Relaxed structures: Pm-3m ZrRh3(110) on I-42d CuAlS2(101)

3 cells of ZrRh3(110) on 2 of CuAlS2(101), with [1-10] along [010]; the film is strained by −0.5% and −4.9% in the plane and +1.8% along its normal. The learned potential PET-MAD placed the film on the substrate, for up to three pairs of terminations. DFT then relaxed up to 6 Å on each side of the interface, with the rest of the substrate held and the rest of the film rigid, and the same atoms of each slab alone.

The interface (16 Al, 16 Cu, 45 Rh, 32 S and 15 Zr atoms), relaxed in r2SCAN+rVV10:
124
Lattice="5.2772 0 0 0 11.7037 0 0 0 44.8" pbc="T T F"
S 3.625 3.98 6.647
S 0.986 9.832 6.647
Cu 5.18 2.683 7.256
Cu 2.542 8.535 7.256
Cu 4.951 5.254 7.885
Cu 2.312 11.106 7.885
S 1.429 1.525 8.185
S 4.068 7.377 8.185
Al 2.724 3.387 8.589
Al 0.085 9.239 8.589
S 1.389 5.112 9.303
S 4.028 10.964 9.303
Al 5.268 1.062 9.884
Al 2.629 6.914 9.884
S 3.947 2.801 10.442
S 1.308 8.653 10.442
Cu 5.276 4.571 11.046
Cu 2.637 10.423 11.046
S 1.284 0.474 11.64
S 3.923 6.326 11.64
Cu 2.639 2.234 12.229
Cu 0 8.086 12.229
S 1.319 4.01 12.849
S 3.958 9.862 12.849
Al 2.639 5.755 13.407
Al 0 11.607 13.407
S 3.993 1.663 13.996
S 1.354 7.515 13.996
Al 0 3.424 14.584
Al 2.639 9.276 14.584
S 3.958 5.169 15.142
S 1.319 11.02 15.142
Cu 2.639 1.093 15.762
Cu 0 6.945 15.762
S 1.284 2.853 16.351
S 3.923 8.705 16.351
Cu 2.639 4.614 16.939
Cu 0 10.466 16.939
S 3.958 0.538 17.559
S 1.319 6.39 17.559
Al 0 2.283 18.117
Al 2.639 8.134 18.117
S 3.993 4.043 18.706
S 1.354 9.895 18.706
Al 5.277 5.809 19.261
Al 2.66 11.639 19.329
S 3.991 7.564 19.825
S 1.294 1.658 19.876
Cu 2.626 3.421 20.447
Cu 5.248 9.366 20.485
S 1.346 5.238 20.955
S 3.873 11.082 21.162
Cu 2.706 6.979 21.609
Cu 0.013 1.135 21.725
S 1.317 8.679 22.197
S 3.905 2.873 22.272
Al 5.243 4.607 22.597
Al 2.465 10.46 22.889
S 4.105 6.405 23.343
S 1.287 0.573 23.519
Al 0.862 7.389 24.081
S 1.357 3.861 24.214
Al 3.665 2.878 24.59
S 3.945 10.296 24.66
Rh 2.439 5.712 24.989
Rh 5.002 0.669 25.259
Rh 5.031 4.926 25.547
Rh 2.376 0.96 25.551
Rh 2.479 8.663 25.601
Rh 5.076 8.723 25.776
Zr 1.146 2.923 26.825
Rh 3.799 2.86 26.999
Rh 3.82 6.809 27.029
Rh 3.678 10.757 26.998
Zr 1.181 6.721 27.15
Zr 1.075 10.68 27.067
Rh 5.058 0.943 28.385
Rh 2.425 0.963 28.398
Rh 2.479 4.788 28.396
Rh 5.089 4.803 28.384
Rh 2.455 8.764 28.437
Rh 5.088 8.729 28.473
Rh 1.117 2.873 29.766
Rh 1.131 6.774 29.838
Zr 3.763 6.768 29.811
Rh 1.109 10.7 29.808
Zr 3.751 10.704 29.848
Zr 3.761 2.877 29.85
Rh 2.44 0.931 31.215
Rh 5.079 0.931 31.215
Rh 2.44 4.833 31.215
Rh 5.079 4.833 31.215
Rh 2.44 8.734 31.215
Rh 5.079 8.734 31.215
Zr 1.121 2.882 32.626
Rh 3.759 2.882 32.626
Zr 1.121 6.783 32.626
Rh 3.759 6.783 32.626
Zr 1.121 10.684 32.626
Rh 3.759 10.684 32.626
Rh 2.438 0.931 34.022
Rh 5.082 0.93 34.022
Rh 2.438 4.832 34.022
Rh 5.082 4.832 34.022
Rh 2.438 8.733 34.022
Rh 5.082 8.733 34.022
Zr 3.759 2.882 35.419
Zr 3.759 6.783 35.419
Zr 3.759 10.684 35.419
Rh 1.122 2.881 35.459
Rh 1.122 6.782 35.459
Rh 1.122 10.683 35.459
Rh 2.447 0.929 36.865
Rh 5.074 0.931 36.864
Rh 2.447 4.83 36.865
Rh 5.074 4.832 36.864
Rh 2.447 8.731 36.865
Rh 5.074 8.733 36.864
Zr 1.124 2.881 38.119
Zr 1.124 6.782 38.119
Zr 1.124 10.683 38.119
Rh 3.762 2.88 38.176
Rh 3.762 6.781 38.176
Rh 3.762 10.682 38.176

The strained slab of Pm-3m ZrRh3(110) alone (45 Rh and 15 Zr atoms), relaxed in r2SCAN+rVV10:
60
Lattice="5.2772 0 0 0 11.7037 0 0 0 25.6" pbc="T T F"
Rh 2.438 0.88 6.567
Rh 5.068 0.881 6.567
Rh 2.438 4.781 6.567
Rh 5.069 4.782 6.566
Rh 2.437 8.682 6.567
Rh 5.068 8.683 6.567
Zr 1.114 2.831 7.849
Zr 1.114 6.732 7.849
Zr 1.114 10.633 7.85
Rh 3.753 2.831 7.854
Rh 3.753 6.732 7.854
Rh 3.753 10.633 7.854
Rh 2.428 0.88 9.26
Rh 5.078 0.88 9.26
Rh 2.428 4.782 9.259
Rh 5.078 4.782 9.26
Rh 2.428 8.683 9.259
Rh 5.078 8.683 9.26
Rh 1.114 2.831 10.65
Rh 1.114 6.732 10.65
Rh 1.114 10.633 10.65
Zr 3.753 2.831 10.662
Zr 3.753 6.732 10.662
Zr 3.753 10.633 10.662
Rh 2.433 0.88 12.057
Rh 5.072 0.88 12.057
Rh 2.433 4.782 12.057
Rh 5.072 4.782 12.057
Rh 2.433 8.683 12.057
Rh 5.072 8.683 12.057
Zr 1.114 2.831 13.468
Rh 3.752 2.831 13.468
Zr 1.114 6.732 13.468
Rh 3.752 6.732 13.468
Zr 1.114 10.634 13.468
Rh 3.752 10.634 13.468
Rh 2.431 0.88 14.864
Rh 5.075 0.88 14.864
Rh 2.431 4.781 14.864
Rh 5.075 4.781 14.864
Rh 2.431 8.683 14.864
Rh 5.075 8.682 14.864
Rh 1.115 2.83 16.302
Zr 3.752 2.831 16.262
Rh 1.115 6.731 16.302
Zr 3.752 6.732 16.262
Rh 1.115 10.632 16.302
Zr 3.752 10.633 16.262
Rh 2.44 0.878 17.708
Rh 5.067 0.88 17.707
Rh 2.44 4.779 17.708
Rh 5.067 4.781 17.707
Rh 2.44 8.68 17.708
Rh 5.067 8.682 17.707
Zr 1.117 2.83 18.962
Rh 3.755 2.829 19.018
Zr 1.117 6.731 18.962
Rh 3.755 6.73 19.018
Zr 1.117 10.632 18.962
Rh 3.755 10.632 19.018

The interface (16 Al, 16 Cu, 45 Rh, 32 S and 15 Zr atoms), relaxed in r2SCAN+rVV10:
124
Lattice="5.2772 0 0 0 11.7037 0 0 0 44.8" pbc="T T F"
S 3.625 3.98 6.616
S 0.986 9.832 6.616
Cu 5.18 2.683 7.225
Cu 2.542 8.535 7.225
Cu 4.951 5.254 7.854
Cu 2.312 11.106 7.854
S 1.429 1.525 8.154
S 4.068 7.377 8.154
Al 2.724 3.387 8.558
Al 0.085 9.239 8.558
S 1.389 5.112 9.271
S 4.028 10.964 9.271
Al 5.268 1.062 9.853
Al 2.629 6.914 9.853
S 3.947 2.801 10.411
S 1.308 8.653 10.411
Cu 5.276 4.571 11.014
Cu 2.637 10.423 11.014
S 1.284 0.474 11.609
S 3.923 6.326 11.609
Cu 2.639 2.234 12.198
Cu 0 8.086 12.198
S 1.319 4.01 12.818
S 3.958 9.862 12.818
Al 2.639 5.755 13.376
Al 0 11.607 13.376
S 3.993 1.663 13.964
S 1.354 7.515 13.964
Al 0 3.424 14.553
Al 2.639 9.276 14.553
S 3.958 5.169 15.111
S 1.319 11.02 15.111
Cu 2.639 1.093 15.731
Cu 0 6.945 15.731
S 1.284 2.853 16.32
S 3.923 8.705 16.32
Cu 2.639 4.614 16.908
Cu 0 10.466 16.908
S 3.958 0.538 17.528
S 1.319 6.39 17.528
Al 0 2.283 18.086
Al 2.639 8.134 18.086
S 3.993 4.043 18.675
S 1.354 9.895 18.675
Al 5.254 5.833 19.23
Al 2.652 11.649 19.26
S 1.297 1.673 19.821
S 3.958 7.566 19.859
Cu 2.569 3.479 20.383
Cu 0.115 9.261 20.564
S 1.345 5.324 20.936
S 3.928 11.031 20.994
Cu 5.203 1.16 21.606
Cu 2.68 7.096 21.739
S 3.817 2.866 22.189
Al 5.177 4.568 22.434
S 1.279 8.695 22.555
Al 2.495 10.575 22.718
S 1.412 0.721 23.314
S 4.121 6.287 23.449
S 1.084 3.751 24.166
S 4.103 10.764 24.293
Al 3.236 2.94 24.487
Al 2.368 7.478 24.591
Rh 2.902 0.755 25.369
Rh 2.699 5.227 25.365
Zr 0.265 1.323 25.681
Zr 0.017 5.421 25.791
Zr 0.179 9.251 25.813
Rh 2.797 9.462 25.753
Rh 4.093 3.257 26.92
Rh 1.475 3.339 27.029
Rh 1.435 7.285 27.018
Rh 4.025 7.322 27.019
Rh 1.467 11.184 27.235
Rh 4.132 11.197 27.276
Zr 2.778 5.296 28.434
Rh 0.15 1.461 28.511
Zr 2.787 1.455 28.541
Rh 0.127 5.299 28.451
Rh 0.137 9.172 28.522
Zr 2.774 9.18 28.595
Rh 1.459 3.381 29.895
Rh 4.098 3.376 29.915
Rh 1.46 7.22 29.912
Rh 4.097 7.228 29.913
Rh 1.459 11.17 29.941
Rh 4.094 11.169 29.946
Zr 0.139 1.409 31.325
Rh 2.777 1.409 31.325
Zr 0.139 5.311 31.325
Rh 2.777 5.311 31.325
Zr 0.139 9.212 31.325
Rh 2.777 9.212 31.325
Rh 1.458 3.36 32.736
Rh 4.096 3.36 32.736
Rh 1.458 7.261 32.736
Rh 4.096 7.261 32.736
Rh 1.458 11.162 32.736
Rh 4.096 11.162 32.736
Rh 0.14 1.408 34.122
Zr 2.777 1.411 34.128
Rh 0.14 5.31 34.122
Zr 2.777 5.312 34.128
Rh 0.14 9.211 34.122
Zr 2.777 9.213 34.128
Rh 1.456 3.36 35.524
Rh 4.102 3.36 35.525
Rh 1.456 7.262 35.524
Rh 4.102 7.261 35.525
Rh 1.456 11.163 35.524
Rh 4.102 11.162 35.525
Zr 0.14 1.409 36.932
Rh 2.778 1.407 36.922
Zr 0.14 5.311 36.932
Rh 2.778 5.309 36.922
Zr 0.14 9.212 36.932
Rh 2.778 9.21 36.922
Rh 1.481 3.356 38.21
Rh 4.086 3.36 38.21
Rh 1.481 7.257 38.21
Rh 4.086 7.261 38.21
Rh 1.481 11.158 38.21
Rh 4.086 11.162 38.21

The strained slab of Pm-3m ZrRh3(110) alone (45 Rh and 15 Zr atoms), relaxed in r2SCAN+rVV10:
60
Lattice="5.2772 0 0 0 11.7037 0 0 0 25.6" pbc="T T F"
Zr 0.13 1.411 6.642
Rh 2.769 1.411 6.57
Zr 0.131 5.313 6.642
Rh 2.769 5.312 6.57
Zr 0.131 9.214 6.642
Rh 2.769 9.213 6.57
Rh 1.465 3.362 7.851
Rh 4.074 3.362 7.852
Rh 1.465 7.263 7.851
Rh 4.074 7.263 7.852
Rh 1.465 11.164 7.852
Rh 4.074 11.164 7.851
Rh 0.131 1.411 9.285
Zr 2.769 1.411 9.346
Rh 0.131 5.312 9.285
Zr 2.769 5.313 9.346
Rh 0.131 9.214 9.285
Zr 2.769 9.214 9.346
Rh 1.447 3.362 10.736
Rh 4.091 3.362 10.736
Rh 1.447 7.263 10.736
Rh 4.091 7.263 10.736
Rh 1.447 11.164 10.736
Rh 4.091 11.164 10.736
Zr 0.13 1.411 12.134
Rh 2.769 1.411 12.134
Zr 0.13 5.313 12.134
Rh 2.769 5.313 12.134
Zr 0.13 9.214 12.134
Rh 2.769 9.214 12.134
Rh 1.45 3.362 13.545
Rh 4.088 3.362 13.545
Rh 1.45 7.263 13.545
Rh 4.088 7.263 13.545
Rh 1.45 11.165 13.545
Rh 4.088 11.165 13.545
Rh 0.131 1.411 14.931
Zr 2.769 1.413 14.937
Rh 0.131 5.312 14.931
Zr 2.769 5.314 14.937
Rh 0.131 9.213 14.931
Zr 2.769 9.215 14.937
Rh 1.448 3.362 16.333
Rh 4.094 3.362 16.334
Rh 1.448 7.264 16.333
Rh 4.094 7.263 16.334
Rh 1.448 11.165 16.333
Rh 4.094 11.164 16.334
Zr 0.131 1.411 17.741
Rh 2.77 1.409 17.731
Zr 0.131 5.313 17.741
Rh 2.77 5.311 17.731
Zr 0.131 9.214 17.741
Rh 2.77 9.212 17.731
Rh 1.473 3.358 19.018
Rh 4.078 3.361 19.019
Rh 1.473 7.259 19.018
Rh 4.078 7.263 19.019
Rh 1.473 11.16 19.018
Rh 4.078 11.164 19.019

The interface (16 Al, 16 Cu, 45 Rh, 32 S and 15 Zr atoms), relaxed in r2SCAN+rVV10:
124
Lattice="5.2772 0 0 0 11.7037 0 0 0 44.8" pbc="T T F"
S 1.328 1.626 6.597
S 3.966 7.478 6.597
S 1.307 5.178 7.529
S 3.946 11.03 7.529
Al 2.225 3.203 7.755
Al 4.864 9.055 7.755
Al 0.011 0.973 8.235
Al 2.65 6.825 8.235
S 4.05 2.791 8.938
S 1.412 8.643 8.938
Cu 0.157 4.574 9.397
Cu 2.795 10.426 9.397
S 1.29 0.417 10.051
S 3.929 6.269 10.051
Cu 2.597 2.208 10.601
Cu 5.235 8.059 10.601
S 1.332 4.004 11.278
S 3.97 9.855 11.278
Al 2.639 5.755 11.825
Al 0 11.607 11.825
S 3.993 1.663 12.414
S 1.354 7.515 12.414
Al 0 3.424 13.003
Al 2.639 9.276 13.003
S 3.958 5.169 13.561
S 1.319 11.02 13.561
Cu 2.639 1.093 14.181
Cu 0 6.945 14.181
S 1.284 2.853 14.769
S 3.923 8.705 14.769
Cu 2.639 4.614 15.358
Cu 0 10.466 15.358
S 3.958 0.538 15.978
S 1.319 6.39 15.978
Al 0 2.283 16.536
Al 2.639 8.134 16.536
S 3.993 4.043 17.124
S 1.354 9.895 17.124
Al 0 5.803 17.713
Al 2.639 11.655 17.713
S 1.319 1.696 18.271
S 3.958 7.548 18.271
Cu 2.639 3.472 18.891
Cu 0 9.324 18.891
S 1.278 5.213 19.496
S 3.938 11.106 19.459
Cu 5.268 1.176 20.073
Cu 2.666 6.952 20.083
S 1.349 8.771 20.582
S 3.918 2.913 20.726
Al 2.616 10.531 21.189
Al 5.271 4.64 21.275
S 1.335 0.584 21.836
S 3.99 6.376 21.878
Al 5.269 8.187 22.292
Al 2.616 2.329 22.508
S 4.008 9.987 22.873
S 1.246 4.033 23.078
Cu 5.192 0.144 23.534
S 1.588 7.671 23.772
Cu 2.583 5.615 24.151
S 3.733 1.846 24.375
Cu 5 5.846 24.514
Cu 2.34 9.764 24.458
Rh 1.092 3.853 25.617
Rh 3.541 7.687 25.648
Rh 3.815 3.808 25.723
Rh 3.717 11.614 25.719
Rh 1.036 11.564 25.815
Rh 0.851 7.787 25.869
Zr 2.351 1.892 27.032
Rh 5.006 1.877 27.114
Zr 2.327 5.758 27.055
Rh 4.959 5.78 27.101
Rh 4.923 9.695 27.101
Zr 2.312 9.675 27.208
Rh 1.01 3.837 28.465
Rh 3.642 3.832 28.489
Rh 3.646 7.71 28.492
Rh 1.004 11.641 28.532
Rh 3.636 11.65 28.505
Rh 1.014 7.706 28.572
Rh 2.323 1.888 29.875
Zr 4.963 1.89 29.9
Rh 2.321 5.766 29.89
Zr 4.954 5.766 29.917
Rh 2.322 9.681 29.928
Zr 4.952 9.681 29.891
Rh 1 3.828 31.304
Rh 3.639 3.828 31.304
Rh 1 7.729 31.304
Rh 3.639 7.729 31.304
Rh 1 11.631 31.304
Rh 3.639 11.631 31.304
Zr 2.319 1.878 32.715
Rh 4.958 1.878 32.715
Zr 2.319 5.779 32.715
Rh 4.958 5.779 32.715
Zr 2.319 9.68 32.715
Rh 4.958 9.68 32.715
Rh 1.004 3.827 34.111
Rh 3.636 3.828 34.111
Rh 1.004 7.728 34.111
Rh 3.636 7.729 34.111
Rh 1.004 11.63 34.111
Rh 3.636 11.63 34.111
Rh 2.32 1.876 35.549
Zr 4.958 1.877 35.509
Rh 2.32 5.777 35.549
Zr 4.958 5.779 35.509
Rh 2.32 9.678 35.549
Zr 4.958 9.68 35.509
Rh 0.996 3.828 36.954
Rh 3.646 3.826 36.955
Rh 0.996 7.729 36.954
Rh 3.646 7.727 36.955
Rh 0.996 11.63 36.954
Rh 3.646 11.628 36.955
Zr 2.322 1.876 38.209
Zr 2.322 5.777 38.209
Zr 2.322 9.678 38.209
Rh 4.96 1.875 38.265
Rh 4.96 5.777 38.265
Rh 4.96 9.678 38.265
